Relaxed structures: amorphous Al65La21B14 oxide

A learned potential made each cell by melting and quenching, and DFT then relaxed it at 0 K.

A cell of the glass, with its volume free (Al26B6La8O60), relaxed in r2SCAN+rVV10:
100
Lattice="10.7321 0 0 0 10.7321 0 0 0 10.7321" pbc="T T T"
Al 10.534 4.196 0.039
O 7.114 1.75 0.38
O 0.569 7.663 0.38
B 6.314 2.847 0.468
La 3.173 3.072 0.508
O 7.932 7.658 0.612
O 9.922 2.644 0.705
O 1.401 4.503 0.677
O 2.067 9.859 0.743
O 10.181 10.503 0.732
O 4.521 0.446 0.783
O 9.492 5.373 0.843
O 4.59 5.573 1.337
O 5.491 3.022 1.549
La 7.226 5.484 1.456
B 7.325 8.432 1.542
Al 0.499 9.105 1.457
O 7.354 9.809 1.601
Al 3.222 10.616 1.864
Al 8.937 10.421 2.015
O 2.42 1.38 2.242
Al 9.485 2.775 2.499
O 6.58 7.745 2.539
La 0.896 5.715 2.6
O 9.751 9.039 2.643
O 4.061 9.321 2.655
O 8.803 1.192 2.862
O 2.912 3.999 2.882
O 8.15 3.882 3.006
Al 4.048 5.33 3.021
O 1.311 8.434 2.972
La 6.42 1.573 3.164
O 0.291 3.155 3.233
Al 1.957 2.61 3.373
O 2.938 6.625 3.384
Al 5.551 8.835 3.501
Al 2.96 8.389 3.815
Al 10.641 8.612 4.112
O 6.436 10.109 4.243
O 4.375 1.744 4.324
O 5.294 5.335 4.293
O 9.878 6.93 4.278
O 4.565 8.056 4.729
O 2.534 9.906 4.732
O 0.12 10.293 4.805
O 1.09 5.102 5.082
O 2.256 2.409 5.16
La 7.896 5.507 5.18
B 3.645 2.021 5.377
B 1.423 10.238 5.377
O 6.891 1.608 5.588
Al 4.91 6.56 5.56
Al 0.146 6.414 5.667
O 0.914 7.969 5.805
Al 6.552 10.632 5.889
Al 1.368 3.704 6.066
O 6.487 6.82 6.307
O 8.062 10.008 6.623
La 9.941 0.9 6.741
O 4.08 2.092 6.71
O 8.205 3.609 6.656
O 10.688 3.059 6.839
O 9.715 5.856 6.793
O 1.366 10.465 6.761
Al 6.737 2.734 6.915
O 3.881 6.677 7.004
O 5.241 10.317 7
O 2.55 4.282 7.212
Al 0.93 8.766 7.416
B 8.55 9.083 7.545
O 5.655 4.065 7.56
Al 9.522 4.319 7.706
O 9.92 8.997 7.676
Al 4.715 0.947 8.033
Al 3.963 3.549 8.001
Al 2.693 5.875 7.994
O 6.489 1.588 8.233
La 5.432 8.261 8.19
O 1.366 7.001 8.365
O 7.776 8.373 8.38
O 8.188 5.138 8.728
Al 6.521 4.898 8.898
O 1.473 9.339 9.011
O 10.581 4.497 9.096
O 9.08 0.954 9.166
O 4.057 2.251 9.163
O 3.592 4.95 9.316
O 3.883 10.495 9.323
La 9.408 6.931 9.546
Al 7.362 0.893 9.602
O 5.905 6.363 9.641
O 1.244 1.393 9.91
Al 1.832 7.877 9.924
O 6.13 10.322 9.853
Al 2.152 10.665 9.865
O 3.524 7.572 10.032
O 6.409 3.9 10.336
B 4.896 10.648 10.335
Al 10.309 1.211 10.451
Al 4.365 6.122 10.45

A cell of the glass, with its volume free (Al26B5La9O60), relaxed in r2SCAN+rVV10:
100
Lattice="10.8012 0 0 0 10.8012 0 0 0 10.8012" pbc="T T T"
O 6.68 2.636 0.074
O 5.169 5.052 0.237
La 4.171 9.533 0.406
Al 0.499 9.334 0.488
O 3.186 0.973 0.646
Al 5.033 1.698 0.573
Al 8.326 2.299 0.595
O 10.393 6.28 1.061
O 8.22 0.614 1.271
B 9.481 7.263 1.295
O 9.891 8.617 1.294
O 6.488 9.221 1.27
O 2.836 4.559 1.426
O 3.95 7.347 1.488
O 8.215 6.972 1.742
O 0.94 1.942 1.791
O 9.065 3.363 1.769
Al 4.559 4.407 1.787
O 5.201 0.358 1.94
O 1.428 9.999 1.853
Al 2.223 0.803 2.102
O 4.801 2.744 2.1
La 1.713 6.368 2.127
Al 6.919 10.698 2.312
Al 10.475 2.755 2.631
La 6.14 7.521 2.888
O 5.648 5.107 2.96
La 8.917 5.339 3.263
O 6.764 1.321 3.436
Al 4.988 1.581 3.437
O 0.241 4.237 3.378
La 10.094 10.164 3.405
O 3.203 1.169 3.608
O 7.784 9.667 3.577
O 10.764 6.96 3.745
O 9.661 1.67 3.752
O 2.586 5.411 4.161
Al 8.042 2.039 4.329
Al 5.93 4.306 4.512
O 7.641 3.733 4.569
O 7.369 6.568 4.619
O 1.069 0.008 4.79
Al 1.243 4.464 4.796
B 0.476 7.591 4.797
O 4.43 7.936 4.783
O 5.495 10.053 4.87
Al 2.286 1.251 5.122
O 1.844 7.696 5.131
B 4.387 9.287 5.15
O 5.259 2.675 5.153
Al 3.404 6.524 5.246
Al 7.207 10.008 5.233
O 1.506 2.855 5.412
O 10.6 8.642 5.421
O 4.945 5.385 5.474
O 8.048 0.742 5.624
O 3.299 9.873 5.689
Al 1.589 9.402 5.781
O 0.588 5.333 6.173
Al 7.457 7.07 6.272
O 7.728 8.813 6.38
O 2.504 1.318 6.878
Al 5.731 2.547 6.953
Al 8.632 1.42 7.121
O 3.201 6.133 7.056
O 8.851 6.365 7.093
O 10.168 2.297 7.234
Al 1.155 2.517 7.229
Al 4.879 5.51 7.194
O 7.489 2.735 7.346
O 6.167 6.68 7.475
O 1.246 9.609 7.502
Al 1.598 5.553 7.575
O 5.325 1.039 7.717
La 9.854 8.469 7.758
O 5.201 3.969 7.959
Al 2.232 0.106 8.105
O 8.979 0.13 8.238
La 9.106 4.39 8.195
O 1.461 3.935 8.287
O 0.833 6.785 8.665
B 4.901 0.41 8.82
O 1.165 1.311 8.92
O 3.712 10.474 8.901
Al 10.259 0.958 9.245
Al 6.808 6.78 9.169
O 7.203 5.049 9.403
O 8.189 7.839 9.362
B 1.701 7.097 9.698
Al 5.834 3.867 9.82
O 2.728 6.217 9.938
O 5.38 7.545 9.918
O 5.631 0.315 10.02
O 9.443 2.31 10.008
O 4.341 2.799 10.102
O 10.418 10.265 10.159
La 7.839 9.859 10.308
La 2.158 3.048 10.528
O 1.601 8.21 10.512
Al 4.273 6.501 10.763

A cell of the glass, with its volume free (Al26B6La8O60), relaxed in r2SCAN+rVV10:
100
Lattice="10.5554 0 0 0 10.5554 0 0 0 10.5554" pbc="T T T"
Al 0.22 6.079 0.07
O 9.523 3.172 0.164
O 4.769 6.52 0.186
Al 7.858 3.742 0.297
O 1.518 9.077 0.288
Al 8.087 6.844 0.411
O 1.893 6.661 0.622
La 2.779 0.398 0.695
O 1.769 2.511 0.696
O 4.804 1.894 1.047
O 7.213 5.27 0.984
O 9.644 7.386 1.043
O 7.265 2.154 1.244
Al 8.557 0.781 1.323
O 6.733 7.836 1.333
Al 5.411 9.148 1.35
Al 5.845 6.259 1.489
Al 0.192 3.054 1.578
O 0.586 4.98 1.603
O 3.092 5.019 1.704
O 10.152 1.342 1.809
Al 1.99 8.147 1.754
B 5.902 1.696 1.931
B 1.824 5.674 1.867
O 3.761 8.654 2.051
O 6.029 0.137 2.213
Al 9.533 8.588 2.317
O 8.622 10.034 2.539
La 3.453 3.073 2.919
O 9.19 3.776 2.913
O 0.644 8.834 2.858
O 1.784 6.668 2.954
O 2.853 0.679 3.163
O 5.796 2.407 3.162
O 1.127 2.949 3.217
O 6.029 6.057 3.23
O 9.076 7.48 3.64
Al 7.317 7.252 3.944
Al 6.459 10.337 3.947
La 0.146 0.689 4.011
La 7.269 3.918 4.031
O 6.259 8.609 4.032
Al 10.527 3.959 4.069
Al 0.34 7.104 4.087
B 3.489 10.51 4.126
La 3.996 7.167 4.353
O 4.783 0.29 4.653
O 3.385 4.778 4.778
O 0.189 5.487 4.813
O 2.847 9.518 4.771
O 7.633 0.517 4.999
O 10.163 2.709 5.252
O 7.433 6.199 5.343
O 1.186 7.811 5.448
O 3.609 2.541 5.491
B 3.246 3.849 5.762
Al 4.517 1.222 6.18
O 0.743 0.081 6.332
O 7.663 3.495 6.282
Al 1.887 9.262 6.253
O 4.39 7.559 6.39
B 8.036 6.415 6.526
Al 7.496 0.677 6.724
Al 9.292 3.029 6.679
O 9.185 7.101 6.815
O 2.615 4.141 6.975
O 5.95 1.517 7.087
La 1.166 6.138 7.087
O 3.473 0.127 7.173
O 5.245 4.426 7.228
O 9.021 1.417 7.402
Al 6.856 4.21 7.681
O 9.778 4.404 7.653
O 7.483 5.89 7.717
O 2.057 8.413 7.806
Al 0.12 0.714 7.917
O 7.16 9.939 7.882
Al 3.86 4.684 8.113
B 2.863 0.626 8.297
La 4.668 8.057 8.442
Al 8.997 6.632 8.547
O 0.651 2.333 8.629
O 3.244 6.224 8.689
O 10.019 9.777 8.732
O 1.743 0.084 8.86
O 3.391 1.677 9.002
O 0.144 7.17 9.1
Al 8.322 9.515 9.11
Al 10.221 3.749 9.204
Al 0.96 8.848 9.156
O 7.139 3.444 9.255
La 5.981 1.287 9.528
O 7.977 7.813 9.459
Al 2.131 3.028 9.596
O 1.114 4.67 9.612
O 3.635 4.013 9.722
O 9.104 5.522 9.979
O 4.88 9.777 10.321
O 7.971 0.076 10.392
Al 3.281 5.634 10.465

A cell of the glass, with its volume free (Al26B5La9O60), relaxed in r2SCAN+rVV10:
100
Lattice="10.8379 0 0 0 10.8379 0 0 0 10.8379" pbc="T T T"
O 6.59 2.938 0.079
Al 0.338 10.355 0.331
O 10.061 2.762 0.417
La 8.276 1.355 0.523
La 3.173 7.691 0.601
O 6.893 5.647 0.686
Al 3.177 4.534 0.793
O 7.132 9.988 0.935
B 2.706 0.986 1.069
Al 9.991 7.438 1.143
O 1.239 0.834 1.174
O 1.666 3.7 1.209
Al 6.254 4.088 1.354
O 9.805 5.53 1.401
O 10.256 9.347 1.424
Al 0.51 2.44 1.531
O 4.617 4.035 1.926
O 8.298 7.537 1.927
O 5.343 8.031 1.961
Al 8.201 5.751 2.084
Al 6.968 8.683 2.07
O 3.314 1.296 2.229
O 3.013 5.831 2.177
O 0.452 7.334 2.432
O 8.836 0.827 2.756
O 7.345 4.275 2.775
O 6.119 1.582 3.044
Al 10.8 8.899 3.071
O 0.131 2.804 3.183
Al 4.082 4.997 3.349
La 0.704 5.111 3.262
O 3.046 8.521 3.27
Al 4.454 1.688 3.466
Al 7.333 0.479 3.578
Al 4.659 7.919 3.573
O 6.92 9.57 3.557
O 1.204 9.98 3.649
O 8.901 5.792 3.955
O 5.162 6.222 4.018
B 2.305 9.283 4.137
O 4.357 3.335 4.416
O 9.721 8.718 4.386
Al 7.913 4.367 4.486
La 10.325 1.124 4.55
O 2.714 4.885 4.62
O 4.234 0.778 4.993
Al 9.043 7.265 5.002
O 5.227 8.45 5.161
O 7.503 0.321 5.328
O 8.481 2.927 5.302
B 3.311 3.834 5.256
Al 6.77 9.449 5.389
O 2.614 9.376 5.47
Al 5.934 6.673 5.605
O 1.56 1.3 5.688
O 7.492 7.749 5.721
O 6.957 5.116 5.829
Al 2.852 0.208 5.941
O 0.298 3.725 5.981
O 9.952 6.557 6.333
La 5.649 2.046 6.465
O 3.108 3.395 6.509
Al 1.341 2.576 6.9
Al 10.536 5.034 6.93
O 4.794 6.489 6.928
Al 8.975 2.605 6.993
O 6.214 9.978 7.083
O 10.382 1.569 7.292
La 4.314 8.682 7.519
Al 7.318 4.946 7.61
O 3.214 0.027 7.657
O 9.017 4.255 7.682
O 9.006 10.037 7.654
O 7.66 1.735 7.752
Al 7.49 10.833 7.901
O 5.997 3.974 8.136
O 0.859 5.325 8.16
O 0.627 9.494 8.24
Al 10.394 0.082 8.295
La 9.322 7.835 8.337
La 3.3 5.373 8.416
O 1.856 2.336 8.571
O 4.849 1.745 8.661
O 7.488 6.272 8.687
O 2.439 7.977 8.76
Al 3.181 1.254 8.967
B 1.539 8.931 9.103
Al 5.474 3.088 9.566
O 7.133 10.722 9.613
O 4.825 7.049 9.845
O 10.099 0.235 10.014
O 7.296 8.365 10.042
Al 6.527 6.741 10.11
O 4.112 3.981 10.196
La 0.105 4.766 10.27
O 10.25 7.217 10.266
O 1.574 9.35 10.443
B 7.148 9.655 10.45
O 2.292 5.74 10.556
O 3.233 0.816 10.684

A cell of the glass, with its volume free (Al26B6La8O60), relaxed in r2SCAN+rVV10:
100
Lattice="10.6838 0 0 0 10.6838 0 0 0 10.6838" pbc="T T T"
La 9.779 8.533 0.155
Al 2.96 8.884 0.416
La 9.254 4.96 0.519
Al 1.147 0.906 0.72
O 7.909 6.822 0.726
B 6.985 7.759 0.725
O 5.639 0.79 0.817
O 2.602 10.593 0.791
Al 6.065 9.805 0.901
O 10.325 0.081 1.02
O 4.887 4.544 1.009
Al 3.945 1.101 1.099
O 7.161 3.756 1.162
Al 8.792 0.971 1.28
O 1.509 5.332 1.288
O 1.577 2.317 1.65
B 5.94 4.097 1.714
O 10.483 6.915 1.659
O 6.096 8.121 1.734
O 7.802 10.208 1.681
O 2.846 8.015 1.949
B 0.855 6.206 2.14
O 8.735 1.981 2.691
La 3.653 5.71 2.726
O 3.848 1.333 2.877
O 8.967 4.832 2.931
Al 7.885 3.474 2.951
O 5.973 3.845 3.075
Al 2.392 2.347 3.212
O 4.633 9.489 3.29
Al 2.939 8.985 3.408
Al 8.022 9.848 3.384
O 1.301 6.233 3.453
Al 5.955 8.197 3.633
O 1.778 10.219 3.735
O 7.769 8.155 3.769
O 2.942 3.869 3.853
O 5.44 6.539 3.972
O 9.496 10.374 4.092
Al 4.867 0.448 4.211
O 6.654 10.488 4.318
O 1.403 1.721 4.602
B 1.341 0.327 4.746
O 7.723 3.334 4.777
Al 5.968 3.377 4.808
La 8.837 6.123 4.828
O 2.86 7.955 4.915
O 5.022 1.993 5.137
Al 1.458 6.837 5.102
La 9.395 1.791 5.272
O 10.635 7.688 5.256
Al 10.138 9.326 5.358
O 5.76 8.371 5.564
O 5.253 4.618 5.746
O 4.083 10.352 5.675
Al 5.607 6.366 5.77
O 0.651 10.533 5.851
Al 6.924 9.726 6.044
La 3.218 3.621 6.241
Al 4.059 8.554 6.221
O 1.511 5.56 6.27
O 8.667 9.163 6.314
O 7.438 0.757 6.468
O 7.19 6.288 6.573
O 9.626 4.63 6.782
O 4.19 6.788 6.829
Al 4.081 0.34 7.319
B 6.793 1.543 7.345
O 2.704 1.367 7.453
O 10.09 1.843 7.655
Al 0.468 5.041 7.698
O 7.447 2.662 7.814
O 5.528 1.274 7.876
O 4.126 9.302 7.904
O 6.729 9.37 7.868
O 1.568 3.619 7.958
Al 1.176 1.904 8.054
Al 8.82 3.8 8.147
Al 8.452 9.026 8.058
Al 7.388 6.368 8.34
Al 4.32 6.101 8.463
O 4.298 4.366 8.589
O 8.723 7.45 8.722
O 0.819 6.369 8.888
O 5.787 6.956 8.943
Al 5.515 8.75 9.027
O 9.439 10.081 9.004
O 7.662 4.815 9.101
Al 9.723 1.088 9.261
O 10.187 4.134 9.264
B 1.79 7.089 9.489
O 3.079 6.587 9.61
O 0.8 1.409 9.721
La 5.91 2.95 9.765
O 1.557 8.307 10.123
La 2.352 4.005 10.239
O 8.576 1.767 10.397
O 7.018 8.784 10.399
O 3.741 2.296 10.524
O 4.599 9.177 10.517

A cell of the glass, with its volume free (Al26B6La8O60), relaxed in r2SCAN+rVV10:
100
Lattice="10.6768 0 0 0 10.6768 0 0 0 10.6768" pbc="T T T"
O 10.33 4.246 0.025
O 6.475 6.99 0.194
O 7.305 0.754 0.365
O 2.065 5.533 0.437
O 9.829 1.561 0.547
La 2.668 9.971 0.727
Al 8.925 10.641 0.761
La 4.302 6.259 0.959
O 10.381 9.506 0.965
O 4.331 1.02 1.297
O 8.998 6.518 1.278
Al 3.551 2.583 1.414
Al 6.045 0.793 1.612
Al 7.262 6.465 1.657
O 4.48 3.896 2.048
O 4.412 8.594 2.002
O 7.166 4.776 2.085
La 9.025 2.834 2.208
B 5.715 8.711 2.401
O 8.976 0.214 2.532
O 6.329 9.957 2.458
O 2.275 2.609 2.579
O 6.647 2.104 2.659
Al 9.853 6.657 2.749
O 6.528 7.622 2.735
Al 10.512 9.865 2.82
O 1.497 10.584 2.78
Al 6.002 3.739 2.859
O 0.124 5.21 3.224
O 0.083 8.031 3.21
O 4.199 6.052 3.402
Al 1.514 1.44 3.657
La 2.454 4.731 3.77
O 0.049 2.38 3.881
O 8.918 6.044 4.196
B 10.009 5.231 4.4
La 7.688 0.034 4.477
O 2.055 7.729 4.498
B 0.733 7.819 4.528
O 5.867 4.184 4.585
O 10.239 10.121 4.579
O 8.344 2.852 4.813
Al 5.006 5.733 4.925
O 5.249 10.666 4.925
O 2.305 1.249 5.196
La 3.143 9.673 5.252
Al 9.984 2.863 5.365
O 10.357 4.605 5.545
O 10.613 7.674 5.633
Al 6.925 3.348 5.752
O 3.516 5.313 5.849
O 6.059 6.701 5.883
O 8.085 8.81 5.88
B 5.287 0.888 5.96
O 6.343 1.745 6.013
Al 10.108 9.361 6.171
O 8.987 0.157 6.726
La 8.552 6.571 6.685
O 10.357 2.072 6.855
O 1.09 9.909 6.941
O 4.38 0.799 6.979
O 7.274 4.326 7.149
O 4.462 8.928 7.194
Al 5.468 7.502 7.278
B 9.52 1.163 7.458
La 2.143 1.569 7.611
Al 3.336 5.241 7.609
Al 7.939 9.461 7.563
O 3.675 3.522 7.876
O 9.527 8.664 7.973
O 6.955 7.963 8.147
O 1.944 8.041 8.178
B 1.255 9.245 8.157
O 4.28 6.644 8.289
O 6.848 10.667 8.256
Al 5.01 0.036 8.556
O 1.866 5.326 8.64
O 9.192 1.22 8.769
Al 3.655 8.51 8.811
Al 7.227 4.461 8.938
O 3.235 10.433 9.017
O 8.443 5.73 9.106
O 0.852 2.723 9.189
O 5.458 1.689 9.321
Al 4.566 3.199 9.342
O 0.773 9.776 9.329
Al 7.269 1.396 9.372
O 8.024 3.053 9.652
O 5.646 4.5 9.695
Al 1.72 6.78 9.692
O 5.205 9.212 9.721
Al 9.865 2.624 9.81
Al 6.762 8.395 9.893
Al 10.052 8.805 9.857
O 0.015 7.132 10.006
Al 1.589 4.113 10.054
O 8.326 9.195 10.293
Al 9.596 5.818 10.389
O 2.952 7.873 10.403
O 3.138 3.111 10.461
